Relaxed structures from a DFT study of the (11-20) twin boundary in WC-type TaN

They can include metastable forms and reference structures, such as a clean host or a free molecule. Learned potentials proposed many of the starting structures, and made any amorphous part.

One form of the boundary (TaN), relaxed in r2SCAN:
{"group": "Pnma", "cell": {"a": 5.086, "b": 2.885, "c": 29.591}, "sites": [["N", "4c", 0.0504, 0.75, 0.4653], ["N", "4c", 0.0659, 0.75, 0.1756], ["N", "4c", 0.0661, 0.75, 0.3734], ["N", "4c", 0.0662, 0.75, 0.2747], ["N", "4c", 0.0666, 0.75, 0.0758], ["Ta", "4c", 0.2296, 0.25, 0.4245], ["Ta", "4c", 0.2321, 0.25, 0.1262], ["Ta", "4c", 0.2329, 0.25, 0.3244], ["Ta", "4c", 0.233, 0.25, 0.2252], ["Ta", "4c", 0.2372, 0.25, 0.026]]}

The cleaved cell (20 N and 20 Ta atoms, net moment 2.2 μB), relaxed in r2SCAN:
40
Lattice="5.0862 0 0 0 2.8847 0 0 0 42.5915" pbc="T T F"
Ta 2.56 0.727 7.377
N 4.035 2.17 7.434
Ta 4.99 0.727 8.723
N 1.59 2.17 8.755
Ta 2.452 0.727 10.229
N 4.163 2.17 10.233
Ta 5.001 0.727 11.689
N 1.606 2.17 11.696
Ta 2.456 0.727 13.163
N 4.149 2.17 13.162
Ta 4.997 0.727 14.629
N 1.606 2.17 14.63
Ta 2.453 0.727 16.099
N 4.147 2.17 16.098
Ta 4.992 0.727 17.56
N 1.604 2.17 17.551
Ta 2.436 0.727 19.06
N 4.15 2.17 19.054
N 1.525 2.17 20.271
Ta 5.018 0.727 20.526
Ta 2.606 2.17 22.065
N 1.013 0.727 22.321
N 3.474 0.727 23.538
Ta 0.102 2.17 23.531
N 0.934 0.727 25.041
Ta 2.633 2.17 25.031
N 3.477 0.727 26.493
Ta 0.085 2.17 26.493
N 0.932 0.727 27.961
Ta 2.627 2.17 27.963
N 3.476 0.727 29.429
Ta 0.082 2.17 29.429
N 0.932 0.727 30.895
Ta 2.623 2.17 30.902
N 3.461 0.727 32.359
Ta 0.086 2.17 32.362
N 0.948 0.727 33.836
Ta 2.634 2.17 33.868
N 3.589 0.727 35.158
Ta 5.064 2.17 35.215

The cleaved cell (20 N and 20 Ta atoms, net moment 1.7 μB), relaxed in r2SCAN:
40
Lattice="5.0862 0 0 0 2.8847 0 0 0 42.5915" pbc="T T F"
Ta 2.472 2.17 7.345
N 1.014 0.727 7.485
N 3.59 0.727 8.292
Ta 0.033 2.17 8.696
Ta 2.481 0.727 10.233
N 4.063 2.17 10.485
Ta 4.993 0.727 11.697
N 1.611 2.17 11.72
Ta 2.456 0.727 13.196
N 4.158 2.17 13.206
Ta 5.002 0.727 14.659
N 1.61 2.17 14.662
Ta 2.458 0.727 16.127
N 4.153 2.17 16.131
Ta 5 0.727 17.597
N 1.609 2.17 17.595
Ta 2.455 0.727 19.065
N 4.149 2.17 19.065
Ta 4.994 0.727 20.527
N 1.607 2.17 20.517
Ta 2.438 0.727 22.027
N 4.152 2.17 22.02
N 1.527 2.17 23.237
Ta 5.02 0.727 23.494
Ta 2.606 2.17 25.033
N 1.014 0.727 25.289
N 3.474 0.727 26.505
Ta 0.101 2.17 26.499
N 0.933 0.727 28.008
Ta 2.632 2.17 28
N 3.478 0.727 29.462
Ta 0.084 2.17 29.459
N 0.933 0.727 30.929
Ta 2.624 2.17 30.934
N 3.462 0.727 32.39
Ta 0.087 2.17 32.394
N 0.948 0.727 33.869
Ta 2.634 2.17 33.901
N 3.589 0.727 35.19
Ta 5.065 2.17 35.247

The cleaved cell (10 N and 10 Ta atoms, net moment 2.2 μB), relaxed in r2SCAN:
20
Lattice="5.0862 0 0 0 2.8847 0 0 0 27.6825" pbc="T T F"
Ta 2.434 0.003 7.321
N 0.959 1.446 7.378
Ta 0.005 0.003 8.668
N 3.405 1.446 8.697
Ta 2.543 0.003 10.174
N 0.832 1.446 10.176
Ta 5.078 0.003 11.634
N 3.387 1.446 11.64
Ta 2.538 0.003 13.11
N 0.844 1.446 13.105
Ta 5.081 0.003 14.573
N 3.387 1.446 14.578
Ta 2.535 0.003 16.048
N 0.844 1.446 16.043
Ta 5.086 0.003 17.509
N 3.375 1.446 17.506
Ta 2.548 0.003 19.014
N 0.862 1.446 18.985
N 3.502 1.446 20.305
Ta 4.978 0.003 20.362
